Relaxed structures from a DFT study of the aqueous cleavage of the In-O bond of In(OH)2(H2O)-OIn(OH)2(H2O) (a cluster model of In2O3) by two HF; 3 further explicit waters, its parts already together

They can include metastable forms and fragments. Learned potentials proposed many of the starting structures.

The reactants' complex (2 F, 16 H, 2 In and 10 O atoms, singlet), relaxed in B3LYP-D4 in a continuum of water:
30
pbc="F F F"
O 0.977 3.177 -0.472
In 0.696 1.888 1.391
O -1.366 2.117 1.171
O 2.054 2.997 2.441
O 1.262 0.264 0.12
In -0.154 -0.236 -1.446
O 0.77 -2.178 -1.58
O 0.306 1.543 -2.382
O -1.525 -0.997 -3.024
F -0.779 -3.33 -3.154
F -1.06 -1.544 1.972
O 0.722 -3.092 0.89
O 0.341 0.305 2.97
O -1.792 -0.153 -0.019
H 1.897 3.452 -0.613
H 0.202 -2.773 -2.189
H 2.233 2.564 3.29
H 1.474 -0.531 0.636
H 0.793 -2.588 -0.659
H 0.718 2.616 -1.281
H -1.324 -2.01 -3.149
H -2.459 -0.917 -2.773
H -1.561 2.892 0.623
H -0.376 1.801 -3.02
H 0.056 -2.506 1.35
H 1.556 -2.964 1.366
H -0.246 -0.446 2.611
H -0.099 0.643 3.766
H -1.752 0.773 0.409
H -1.563 -0.768 0.755

The products' complex (2 F, 16 H, 2 In and 10 O atoms, singlet), relaxed in B3LYP-D4 in a continuum of water:
30
pbc="F F F"
O 0.743 -0.516 -2.24
In 0.948 -1.628 -0.497
O 2.968 -0.625 -0.321
O -1.222 -2.208 -0.489
O 0.55 -0.707 1.42
In -1.629 1.636 -0.047
O -2.523 -0.053 -0.888
O -1.833 -1.074 2.568
O -0.369 1.773 -1.921
F -2.694 1.276 1.746
F -2.533 3.424 -0.453
O 2.483 1.963 -0.314
O 1.768 -3.497 -0.328
O 0.18 1.814 1.008
H 0.153 -0.987 -2.849
H 3.44 -0.862 0.493
H -1.782 -1.354 -0.662
H -1.439 -2.827 -1.205
H -1.773 -1.071 3.535
H -2.217 -0.19 2.327
H 0.099 0.868 -2.06
H 0.344 2.425 -1.824
H 2.856 0.377 -0.297
H -0.32 -0.96 1.846
H 3.119 2.503 0.18
H 0.486 0.306 1.324
H -2.558 0.052 -1.851
H 1.061 -4.156 -0.252
H 1.632 2.002 0.209
H 0.059 2.295 1.841

An intermediate (2 F, 16 H, 2 In and 10 O atoms, singlet), relaxed in B3LYP-D4 in a continuum of water:
30
pbc="F F F"
O -1.977 -2.241 0.398
In -1.158 -0.994 -1.316
O -2.964 -0.995 -2.274
O 0.425 -2.334 -1.509
O -0.752 0.435 0.22
In 1.336 0.579 0.934
O 1.613 -1.641 0.719
O 1.896 1.085 -1.038
O 0.835 2.722 1.48
F 3.162 0.8 1.871
F -0.331 -2.34 2.323
O -1.116 3.073 -0.31
O -0.078 0.559 -2.568
O 0.439 -0.004 2.94
H -1.331 -2.314 1.179
H -1.105 2.083 -0.282
H 0.935 -2.126 -2.307
H -1.343 0.289 0.975
H 0.964 -2.062 1.348
H -2.214 -3.148 0.149
H 1.599 3.317 1.407
H 0.156 3.051 0.824
H -2.906 -0.438 -3.065
H 2.703 0.614 -1.295
H 1.274 -1.935 -0.189
H -0.807 3.305 -1.199
H 0.222 0.215 -3.424
H 0.773 0.785 -2.022
H 0.033 -0.923 2.815
H -0.283 0.583 3.215

An intermediate (2 F, 16 H, 2 In and 10 O atoms, singlet), relaxed in B3LYP-D4 in a continuum of water:
30
pbc="F F F"
O 0.224 -1.636 -2.261
In 0.865 -1.86 -0.29
O 2.976 -1.135 -0.773
O -1.287 -2.261 0.259
O 0.616 0.017 0.669
In -0.85 1.462 -0.058
O -2.301 0.05 0.644
O 2.789 1.326 -1.72
O -0.908 0.663 -2.166
F 0.785 2.644 -0.659
F -2.216 2.922 -0.608
O -2.212 0.615 3.246
O 1.665 -3.521 0.6
O -0.669 2.419 2.017
H 0.988 -1.591 -2.856
H 2.941 -0.203 -1.15
H -1.76 -1.358 0.425
H -1.375 -2.773 1.078
H 2.046 1.841 -1.305
H -1.052 3.31 2.062
H -1.818 0.563 -2.488
H -0.468 -0.26 -2.258
H 3.433 -1.681 -1.433
H 3.587 1.853 -1.564
H -2.331 0.28 2.31
H 1.474 0.448 0.801
H -3.166 0.189 0.231
H 0.947 -4.099 0.901
H -1.711 -0.075 3.706
H -1.208 1.853 2.641
